Relaxed structures from a DFT study of the gas-phase reaction Ru(cyclo[CHCHCHCHN])(EtCp) + Si(OH)4 → Ru(cyclo[CHCHCHCHN])(OSi(OH)3) + EtCpH; second reactant: a molecular model of a silanol, in a model with no Si-H, surface modeled: silica, EtCpH: 1-ethylcyclopentadiene

They can include metastable forms and fragments. Learned potentials proposed many of the starting structures.

A free molecule (4 C, 7 H, 1 N, 4 O, 1 Ru and 1 Si atoms, singlet), relaxed in ωB97X-D3(BJ):
18
pbc="F F F"
Ru 0.107 -0.079 -0.464
C 1.505 0.332 -1.983
H 2.579 0.426 -1.831
C 0.529 1.363 -1.93
H 0.689 2.42 -1.725
C -0.735 0.714 -2.179
H -1.721 1.173 -2.243
N -0.57 -0.636 -2.414
C 0.776 -0.881 -2.26
H 1.175 -1.887 -2.388
O 0.753 0.524 1.343
Si -0.336 -0.17 2.278
O -1.562 0.708 2.909
H -1.535 0.862 3.858
O 0.254 -1.063 3.516
H 1.149 -1.396 3.399
O -1.055 -1.12 1.068
H -2.001 -1.291 1.046

The reactants' complex (11 C, 17 H, 1 N, 4 O, 1 Ru and 1 Si atoms, singlet), relaxed in ωB97X-D3(BJ):
35
pbc="F F F"
Ru 0.645 -1.169 0.302
C -2.101 1.087 1.552
H -2.175 0.55 0.594
H -1.677 2.078 1.332
H -3.117 1.234 1.95
C -1.233 0.318 2.548
H -1.147 0.894 3.486
H -1.714 -0.637 2.817
C 0.154 0.026 2.041
C 0.982 -1.082 2.421
H 0.698 -1.878 3.11
C 2.236 -0.97 1.739
H 3.075 -1.66 1.822
C 2.194 0.216 0.939
H 2.999 0.599 0.313
C 0.913 0.827 1.126
H 0.572 1.748 0.654
C 0.954 -2.893 -1.019
H 1.855 -3.502 -1.058
C -0.205 -3.113 -0.215
H -0.373 -3.925 0.489
C -1.117 -2.068 -0.542
H -2.127 -1.908 -0.171
N -0.575 -1.235 -1.498
C 0.684 -1.727 -1.789
H 1.297 -1.259 -2.557
O 1.313 1.5 -2.117
H 1.321 0.801 -1.448
Si -0.115 2.286 -2.284
O -0.303 3.208 -0.933
H -1.051 3.813 -0.947
O -0.045 3.317 -3.553
H -0.27 2.935 -4.406
O -1.349 1.252 -2.519
H -1.199 0.339 -2.182
